Relaxed surfaces of InPb4Te5 (C2/m)

Miller indices refer to the conventional cell with roughly a = 15.1 Å, b = 4.5 Å, c = 11.1 Å, beta = 119.5°. A slab's termination, or an adsorbate's site, needn't be the most stable one. Unless it was free, the lattice is the bulk crystal's, which may come from another functional.

A (31-2) slab with H added as an adsorbate (1 H, 3 In, 12 Pb and 15 Te atoms), relaxed in RPBE with the first 20 atoms held:
31
Lattice="10.4384 0 0 -0.0067 10.4398 0 0 0 21.1275" pbc="T T F"
Te 3.127 0.991 6.018
Te 5.226 5.176 6.015
Te 1.054 7.236 5.989
Te 7.294 9.389 6.019
In 0.006 10.31 6.126
Pb 6.132 2 6.177
Pb 2.179 4.235 6.174
Pb 8.387 6.27 6.178
Pb 4.222 8.368 6.157
Te 9.405 3.115 6.446
Pb 3.134 1.029 9.327
Te 6.358 2.077 9.315
In 9.402 3.109 9.314
Te 2.007 4.141 9.313
Pb 5.231 5.19 9.301
Te 8.367 6.171 9.271
Pb 1.021 7.324 9.306
Te 4.179 8.329 9.314
Pb 7.338 9.334 9.322
Te 10.436 0.047 9.356
Te 9.349 3.042 12.171
Pb 0.093 0.155 12.435
Pb 6.163 2.341 12.441
In 8.685 6.892 12.357
Pb 2.144 4.238 12.454
Pb 4.33 8.484 12.45
Te 5.048 5.193 12.601
Te 1.037 7.252 12.632
Te 3.173 0.977 12.673
Te 7.33 9.388 12.653
H 7.911 5.636 13.272

A (31-2) slab with H added as an adsorbate (1 H, 3 In, 12 Pb and 15 Te atoms), relaxed in RPBE with the first 20 atoms held:
31
Lattice="10.4384 0 0 -0.0067 10.4398 0 0 0 21.1275" pbc="T T F"
Te 3.127 0.991 6.018
Te 5.226 5.176 6.015
Te 1.054 7.236 5.989
Te 7.294 9.389 6.019
In 0.006 10.31 6.126
Pb 6.132 2 6.177
Pb 2.179 4.235 6.174
Pb 8.387 6.27 6.178
Pb 4.222 8.368 6.157
Te 9.405 3.115 6.446
Pb 3.134 1.029 9.327
Te 6.358 2.077 9.315
In 9.402 3.109 9.314
Te 2.007 4.141 9.313
Pb 5.231 5.19 9.301
Te 8.367 6.171 9.271
Pb 1.021 7.324 9.306
Te 4.179 8.329 9.314
Pb 7.338 9.334 9.322
Te 10.436 0.047 9.356
Te 9.377 3.081 12.206
Pb 0.073 0.072 12.436
Pb 6.207 2.063 12.444
Pb 2.145 4.183 12.441
In 7.957 6.236 12.546
Pb 4.442 8.507 12.458
Te 3.14 1.011 12.68
Te 5.112 5.181 12.662
Te 7.319 9.45 12.688
Te 1.26 7.299 12.765
H 10.03 6.804 12.924

A (31-2) slab with H added as an adsorbate (1 H, 3 In, 12 Pb and 15 Te atoms), relaxed in RPBE with the first 20 atoms held:
31
Lattice="10.4384 0 0 -0.0067 10.4398 0 0 0 21.1275" pbc="T T F"
Te 3.127 0.991 6.018
Te 5.226 5.176 6.015
Te 1.054 7.236 5.989
Te 7.294 9.389 6.019
In 0.006 10.31 6.126
Pb 6.132 2 6.177
Pb 2.179 4.235 6.174
Pb 8.387 6.27 6.178
Pb 4.222 8.368 6.157
Te 9.405 3.115 6.446
Pb 3.134 1.029 9.327
Te 6.358 2.077 9.315
In 9.402 3.109 9.314
Te 2.007 4.141 9.313
Pb 5.231 5.19 9.301
Te 8.367 6.171 9.271
Pb 1.021 7.324 9.306
Te 4.179 8.329 9.314
Pb 7.338 9.334 9.322
Te 10.436 0.047 9.356
Te 9.454 3.047 12.239
Pb 0.07 0.059 12.43
Pb 1.887 4.306 12.446
Pb 6.135 2.289 12.457
Pb 4.29 8.524 12.472
Te 5.556 5.308 12.639
Te 0.561 7.09 12.639
Te 3.198 1.019 12.697
Te 7.264 9.35 12.791
In 8.155 6.677 13.403
H 8.278 6.134 15.067

A (31-2) slab with OH added as an adsorbate (1 H, 3 In, 1 O, 12 Pb and 15 Te atoms), relaxed in RPBE with the first 20 atoms held:
32
Lattice="10.4384 0 0 -0.0067 10.4398 0 0 0 21.1275" pbc="T T F"
Te 3.127 0.991 6.018
Te 5.226 5.176 6.015
Te 1.054 7.236 5.989
Te 7.294 9.389 6.019
In 0.006 10.31 6.126
Pb 6.132 2 6.177
Pb 2.179 4.235 6.174
Pb 8.387 6.27 6.178
Pb 4.222 8.368 6.157
Te 9.405 3.115 6.446
Pb 3.134 1.029 9.327
Te 6.358 2.077 9.315
In 9.402 3.109 9.314
Te 2.007 4.141 9.313
Pb 5.231 5.19 9.301
Te 8.367 6.171 9.271
Pb 1.021 7.324 9.306
Te 4.179 8.329 9.314
Pb 7.338 9.334 9.322
Te 10.436 0.047 9.356
Te 9.341 3.14 12.153
Pb 0.08 0.202 12.432
Pb 6.181 2.359 12.444
Pb 4.308 8.513 12.448
Pb 2.154 4.262 12.461
Te 5.095 5.216 12.59
In 8.71 6.858 12.634
Te 1.069 7.271 12.629
Te 3.17 1.001 12.679
Te 7.316 9.355 12.673
O 8.309 5.726 14.293
H 7.345 5.682 14.418

A (31-2) slab with OH added as an adsorbate (1 H, 3 In, 1 O, 12 Pb and 15 Te atoms), relaxed in RPBE with the first 20 atoms held:
32
Lattice="10.4384 0 0 -0.0067 10.4398 0 0 0 21.1275" pbc="T T F"
Te 3.127 0.991 6.018
Te 5.226 5.176 6.015
Te 1.054 7.236 5.989
Te 7.294 9.389 6.019
In 0.006 10.31 6.126
Pb 6.132 2 6.177
Pb 2.179 4.235 6.174
Pb 8.387 6.27 6.178
Pb 4.222 8.368 6.157
Te 9.405 3.115 6.446
Pb 3.134 1.029 9.327
Te 6.358 2.077 9.315
In 9.402 3.109 9.314
Te 2.007 4.141 9.313
Pb 5.231 5.19 9.301
Te 8.367 6.171 9.271
Pb 1.021 7.324 9.306
Te 4.179 8.329 9.314
Pb 7.338 9.334 9.322
Te 10.436 0.047 9.356
Te 9.443 3.051 12.216
Pb 0.049 0.057 12.43
Pb 1.866 4.294 12.449
Pb 6.125 2.277 12.47
Pb 4.293 8.549 12.474
Te 5.528 5.306 12.63
Te 3.181 1.037 12.695
Te 0.551 7.092 12.657
Te 7.253 9.378 12.769
In 8.111 6.63 13.238
O 8.193 5.955 15.181
H 9.065 6.162 15.556

A (31-2) slab (3 In, 12 Pb and 15 Te atoms), relaxed in RPBE with the first 20 atoms held:
30
Lattice="10.4384 0 0 -0.0067 10.4398 0 0 0 21.1275" pbc="T T F"
Te 3.127 0.991 6.018
Te 5.226 5.176 6.015
Te 1.054 7.236 5.989
Te 7.294 9.389 6.019
In 0.006 10.31 6.126
Pb 6.132 2 6.177
Pb 2.179 4.235 6.174
Pb 8.387 6.27 6.178
Pb 4.222 8.368 6.157
Te 9.405 3.115 6.446
Pb 3.134 1.029 9.327
Te 6.358 2.077 9.315
In 9.402 3.109 9.314
Te 2.007 4.141 9.313
Pb 5.231 5.19 9.301
Te 8.367 6.171 9.271
Pb 1.021 7.324 9.306
Te 4.179 8.329 9.314
Pb 7.338 9.334 9.322
Te 10.436 0.047 9.356
Te 9.399 3.106 12.184
Pb 6.185 2.045 12.453
Pb 2.235 4.27 12.456
In 8.359 6.384 12.511
Pb 4.15 8.375 12.47
Pb 10.405 10.424 12.452
Te 3.132 1.011 12.623
Te 5.248 5.204 12.601
Te 1.071 7.27 12.603
Te 7.292 9.409 12.627

A (101) slab (3 In, 12 Pb and 15 Te atoms), relaxed in RPBE:
30
Lattice="4.6523 0 0 0 23.4351 0 0 0 21.1142" pbc="T T F"
Te 0 18.796 7.235
Te 0 0.013 7.254
Te 0 4.704 7.256
Te 0 14.071 7.272
In 2.326 16.481 7.334
Pb 2.326 2.227 7.415
Pb 2.326 6.895 7.435
Pb 2.326 11.937 7.43
Pb 2.326 20.987 7.396
Te 0 9.37 7.695
Pb 0 0.019 10.529
Te 2.326 2.369 10.532
Pb 0 4.679 10.523
Te 2.326 7.143 10.56
In 0 9.378 10.557
Te 2.326 11.613 10.554
Pb 0 14.077 10.591
Te 2.326 16.387 10.582
Pb 0 18.738 10.585
Te 2.326 21.096 10.557
Te 0 9.386 13.42
Pb 2.326 6.819 13.684
Pb 2.326 11.861 13.679
Pb 2.326 16.529 13.699
Pb 2.326 21.205 13.718
In 2.326 2.275 13.781
Te 0 4.685 13.842
Te 0 14.052 13.858
Te 0 18.743 13.86
Te 0 23.396 13.879

A (101) slab with H added as an adsorbate (1 H, 6 In, 24 Pb and 30 Te atoms), relaxed in RPBE with the first 40 atoms held:
61
Lattice="9.3045 0 0 0 23.4351 0 0 0 21.1142" pbc="T T F"
Te 0 0.013 6.004
Te 4.652 0.013 6.004
Te 0 4.704 6.006
Te 4.652 4.704 6.006
Te 0 14.071 6.022
Te 4.652 14.071 6.022
Te 0 18.796 5.985
Te 4.652 18.796 5.985
In 2.326 16.481 6.084
In 6.978 16.481 6.084
Pb 2.326 20.987 6.146
Pb 6.978 20.987 6.146
Pb 2.326 2.227 6.165
Pb 6.978 2.227 6.165
Pb 2.326 6.895 6.185
Pb 6.978 6.895 6.185
Pb 2.326 11.937 6.18
Pb 6.978 11.937 6.18
Te 0 9.37 6.445
Te 4.652 9.37 6.445
Pb 0 0.019 9.279
Pb 4.652 0.019 9.279
Te 2.326 2.369 9.282
Te 6.978 2.369 9.282
Pb 0 4.679 9.273
Pb 4.652 4.679 9.273
Te 2.326 7.143 9.31
Te 6.978 7.143 9.31
In 0 9.378 9.307
In 4.652 9.378 9.307
Te 2.326 11.613 9.304
Te 6.978 11.613 9.304
Pb 0 14.077 9.341
Pb 4.652 14.077 9.341
Te 2.326 16.387 9.332
Te 6.978 16.387 9.332
Pb 0 18.738 9.335
Pb 4.652 18.738 9.335
Te 2.326 21.096 9.307
Te 6.978 21.096 9.307
Te 0.015 9.423 12.177
Te 4.67 9.42 12.174
Pb 2.313 6.864 12.435
Pb 7.137 6.906 12.423
Pb 2.384 11.848 12.421
Pb 6.909 11.827 12.42
Pb 2.152 16.413 12.443
Pb 7.011 16.454 12.446
In 2.649 2.575 12.544
Pb 6.64 20.947 12.46
Pb 2.325 21.126 12.465
In 6.945 2.274 12.624
Te 0.045 4.716 12.576
Te 4.714 4.809 12.618
Te 0 14.038 12.633
Te 4.66 14.061 12.621
Te 9.293 18.732 12.616
Te 4.614 23.354 12.61
Te 4.625 18.665 12.657
Te 9.207 23.202 12.737
H 1.012 1.096 12.925

A (101) slab with H added as an adsorbate (1 H, 6 In, 24 Pb and 30 Te atoms), relaxed in RPBE with the first 40 atoms held:
61
Lattice="9.3045 0 0 0 23.4351 0 0 0 21.1142" pbc="T T F"
Te 0 0.013 6.004
Te 4.652 0.013 6.004
Te 0 4.704 6.006
Te 4.652 4.704 6.006
Te 0 14.071 6.022
Te 4.652 14.071 6.022
Te 0 18.796 5.985
Te 4.652 18.796 5.985
In 2.326 16.481 6.084
In 6.978 16.481 6.084
Pb 2.326 20.987 6.146
Pb 6.978 20.987 6.146
Pb 2.326 2.227 6.165
Pb 6.978 2.227 6.165
Pb 2.326 6.895 6.185
Pb 6.978 6.895 6.185
Pb 2.326 11.937 6.18
Pb 6.978 11.937 6.18
Te 0 9.37 6.445
Te 4.652 9.37 6.445
Pb 0 0.019 9.279
Pb 4.652 0.019 9.279
Te 2.326 2.369 9.282
Te 6.978 2.369 9.282
Pb 0 4.679 9.273
Pb 4.652 4.679 9.273
Te 2.326 7.143 9.31
Te 6.978 7.143 9.31
In 0 9.378 9.307
In 4.652 9.378 9.307
Te 2.326 11.613 9.304
Te 6.978 11.613 9.304
Pb 0 14.077 9.341
Pb 4.652 14.077 9.341
Te 2.326 16.387 9.332
Te 6.978 16.387 9.332
Pb 0 18.738 9.335
Pb 4.652 18.738 9.335
Te 2.326 21.096 9.307
Te 6.978 21.096 9.307
Te 0.028 9.482 12.18
Te 4.624 9.482 12.18
In 2.326 1.539 12.353
Pb 2.326 6.74 12.438
Pb 6.978 11.721 12.411
Pb 2.326 11.763 12.413
Pb 2.326 16.257 12.443
Pb 6.978 16.352 12.446
Te 4.716 4.777 12.546
Te 9.241 4.777 12.546
Pb 6.978 6.825 12.461
Pb 6.978 20.747 12.458
Pb 2.326 21.038 12.456
In 6.978 2.353 12.615
Te 4.663 14.084 12.637
Te 9.294 14.084 12.637
Te 0.002 18.726 12.64
Te 4.65 18.726 12.64
Te 0.014 23.363 12.592
Te 4.638 23.363 12.592
H 2.326 3.054 13.2

A (101) slab with H added as an adsorbate (1 H, 6 In, 24 Pb and 30 Te atoms), relaxed in RPBE with the first 40 atoms held:
61
Lattice="9.3045 0 0 0 23.4351 0 0 0 21.1142" pbc="T T F"
Te 0 0.013 6.004
Te 4.652 0.013 6.004
Te 0 4.704 6.006
Te 4.652 4.704 6.006
Te 0 14.071 6.022
Te 4.652 14.071 6.022
Te 0 18.796 5.985
Te 4.652 18.796 5.985
In 2.326 16.481 6.084
In 6.978 16.481 6.084
Pb 2.326 20.987 6.146
Pb 6.978 20.987 6.146
Pb 2.326 2.227 6.165
Pb 6.978 2.227 6.165
Pb 2.326 6.895 6.185
Pb 6.978 6.895 6.185
Pb 2.326 11.937 6.18
Pb 6.978 11.937 6.18
Te 0 9.37 6.445
Te 4.652 9.37 6.445
Pb 0 0.019 9.279
Pb 4.652 0.019 9.279
Te 2.326 2.369 9.282
Te 6.978 2.369 9.282
Pb 0 4.679 9.273
Pb 4.652 4.679 9.273
Te 2.326 7.143 9.31
Te 6.978 7.143 9.31
In 0 9.378 9.307
In 4.652 9.378 9.307
Te 2.326 11.613 9.304
Te 6.978 11.613 9.304
Pb 0 14.077 9.341
Pb 4.652 14.077 9.341
Te 2.326 16.387 9.332
Te 6.978 16.387 9.332
Pb 0 18.738 9.335
Pb 4.652 18.738 9.335
Te 2.326 21.096 9.307
Te 6.978 21.096 9.307
Te 0 9.399 12.164
Te 4.652 9.397 12.183
Pb 2.459 6.956 12.425
Pb 6.846 6.956 12.425
Pb 2.278 11.902 12.431
Pb 7.027 11.902 12.431
Pb 2.366 16.529 12.449
Pb 6.939 16.529 12.449
Te 4.652 4.739 12.549
Pb 2.271 21.146 12.462
Pb 7.033 21.146 12.462
Te 4.652 14.034 12.613
Te 0 14.05 12.625
Te 0 18.696 12.624
Te 4.652 18.718 12.619
Te 4.652 23.271 12.637
Te 0 23.356 12.607
In 2.438 2.133 12.67
In 6.867 2.133 12.67
Te 0 4.759 12.997
H 0 5.416 14.544

A (101) slab with OH added as an adsorbate (1 H, 6 In, 1 O, 24 Pb and 30 Te atoms), relaxed in RPBE with the first 40 atoms held:
62
Lattice="9.3045 0 0 0 23.4351 0 0 0 21.1142" pbc="T T F"
Te 0 0.013 6.004
Te 4.652 0.013 6.004
Te 0 4.704 6.006
Te 4.652 4.704 6.006
Te 0 14.071 6.022
Te 4.652 14.071 6.022
Te 0 18.796 5.985
Te 4.652 18.796 5.985
In 2.326 16.481 6.084
In 6.978 16.481 6.084
Pb 2.326 20.987 6.146
Pb 6.978 20.987 6.146
Pb 2.326 2.227 6.165
Pb 6.978 2.227 6.165
Pb 2.326 6.895 6.185
Pb 6.978 6.895 6.185
Pb 2.326 11.937 6.18
Pb 6.978 11.937 6.18
Te 0 9.37 6.445
Te 4.652 9.37 6.445
Pb 0 0.019 9.279
Pb 4.652 0.019 9.279
Te 2.326 2.369 9.282
Te 6.978 2.369 9.282
Pb 0 4.679 9.273
Pb 4.652 4.679 9.273
Te 2.326 7.143 9.31
Te 6.978 7.143 9.31
In 0 9.378 9.307
In 4.652 9.378 9.307
Te 2.326 11.613 9.304
Te 6.978 11.613 9.304
Pb 0 14.077 9.341
Pb 4.652 14.077 9.341
Te 2.326 16.387 9.332
Te 6.978 16.387 9.332
Pb 0 18.738 9.335
Pb 4.652 18.738 9.335
Te 2.326 21.096 9.307
Te 6.978 21.096 9.307
Te 0.039 9.443 12.177
Te 4.73 9.354 12.197
Pb 6.81 6.932 12.443
Pb 7.025 11.732 12.413
Pb 2.241 11.868 12.426
Pb 2.387 16.298 12.439
Pb 6.907 16.498 12.448
Pb 2.336 6.685 12.464
Pb 7.009 20.781 12.482
Pb 2.25 21.291 12.479
Te 4.188 0.334 12.65
Te 0.279 4.381 12.583
Te 4.709 4.765 12.565
Te 0.013 14.059 12.638
Te 4.655 14.051 12.629
Te 4.617 18.736 12.64
Te 9.258 18.731 12.643
Te 9.168 23.336 12.637
In 6.846 2.29 12.653
In 1.835 1.971 13.285
O 2.013 2.363 15.298
H 2.749 1.838 15.659

A (101) slab with OH added as an adsorbate (1 H, 6 In, 1 O, 24 Pb and 30 Te atoms), relaxed in RPBE with the first 40 atoms held:
62
Lattice="9.3045 0 0 0 23.4351 0 0 0 21.1142" pbc="T T F"
Te 0 0.013 6.004
Te 4.652 0.013 6.004
Te 0 4.704 6.006
Te 4.652 4.704 6.006
Te 0 14.071 6.022
Te 4.652 14.071 6.022
Te 0 18.796 5.985
Te 4.652 18.796 5.985
In 2.326 16.481 6.084
In 6.978 16.481 6.084
Pb 2.326 20.987 6.146
Pb 6.978 20.987 6.146
Pb 2.326 2.227 6.165
Pb 6.978 2.227 6.165
Pb 2.326 6.895 6.185
Pb 6.978 6.895 6.185
Pb 2.326 11.937 6.18
Pb 6.978 11.937 6.18
Te 0 9.37 6.445
Te 4.652 9.37 6.445
Pb 0 0.019 9.279
Pb 4.652 0.019 9.279
Te 2.326 2.369 9.282
Te 6.978 2.369 9.282
Pb 0 4.679 9.273
Pb 4.652 4.679 9.273
Te 2.326 7.143 9.31
Te 6.978 7.143 9.31
In 0 9.378 9.307
In 4.652 9.378 9.307
Te 2.326 11.613 9.304
Te 6.978 11.613 9.304
Pb 0 14.077 9.341
Pb 4.652 14.077 9.341
Te 2.326 16.387 9.332
Te 6.978 16.387 9.332
Pb 0 18.738 9.335
Pb 4.652 18.738 9.335
Te 2.326 21.096 9.307
Te 6.978 21.096 9.307
Te 9.262 9.449 12.195
Te 4.717 9.462 12.193
In 6.967 2.313 12.326
Pb 6.982 6.62 12.447
Pb 6.977 16.42 12.446
Pb 2.333 16.61 12.442
Pb 6.99 12.103 12.456
Pb 2.308 21.006 12.455
Pb 6.982 21.274 12.47
Te 4.859 0.135 12.634
Te 9.133 0.112 12.617
In 2.325 2.288 12.58
Te 4.869 4.398 12.627
Te 9.068 4.374 12.641
Pb 2.35 11.755 12.646
Te 0.05 18.829 12.648
Te 4.607 18.829 12.643
Te 4.669 14.156 12.673
Te 9.301 14.155 12.686
Pb 2.359 8.186 13.651
O 2.459 10.221 14.731
H 1.699 10.346 15.326

A (101) slab (6 In, 24 Pb and 30 Te atoms), relaxed in RPBE with the first 40 atoms held:
60
Lattice="9.3045 0 0 0 23.4351 0 0 0 21.1142" pbc="T T F"
Te 0 0.013 6.004
Te 4.652 0.013 6.004
Te 0 4.704 6.006
Te 4.652 4.704 6.006
Te 0 14.071 6.022
Te 4.652 14.071 6.022
Te 0 18.796 5.985
Te 4.652 18.796 5.985
In 2.326 16.481 6.084
In 6.978 16.481 6.084
Pb 2.326 20.987 6.146
Pb 6.978 20.987 6.146
Pb 2.326 2.227 6.165
Pb 6.978 2.227 6.165
Pb 2.326 6.895 6.185
Pb 6.978 6.895 6.185
Pb 2.326 11.937 6.18
Pb 6.978 11.937 6.18
Te 0 9.37 6.445
Te 4.652 9.37 6.445
Pb 0 0.019 9.279
Pb 4.652 0.019 9.279
Te 2.326 2.369 9.282
Te 6.978 2.369 9.282
Pb 0 4.679 9.273
Pb 4.652 4.679 9.273
Te 2.326 7.143 9.31
Te 6.978 7.143 9.31
In 0 9.378 9.307
In 4.652 9.378 9.307
Te 2.326 11.613 9.304
Te 6.978 11.613 9.304
Pb 0 14.077 9.341
Pb 4.652 14.077 9.341
Te 2.326 16.387 9.332
Te 6.978 16.387 9.332
Pb 0 18.738 9.335
Pb 4.652 18.738 9.335
Te 2.326 21.096 9.307
Te 6.978 21.096 9.307
Te 0.007 9.388 12.17
Te 4.652 9.386 12.169
Pb 2.321 6.816 12.435
Pb 6.969 6.814 12.436
Pb 2.321 11.858 12.427
Pb 6.978 11.862 12.43
Pb 2.321 16.536 12.449
Pb 6.971 16.534 12.447
In 2.315 2.268 12.533
In 6.971 2.271 12.534
Pb 2.316 21.211 12.465
Pb 6.963 21.208 12.466
Te 4.652 4.684 12.593
Te 9.302 4.685 12.591
Te 0.006 14.047 12.606
Te 4.659 14.05 12.605
Te 0.003 18.734 12.614
Te 4.655 18.734 12.616
Te 4.649 23.386 12.629
Te 9.3 23.386 12.627
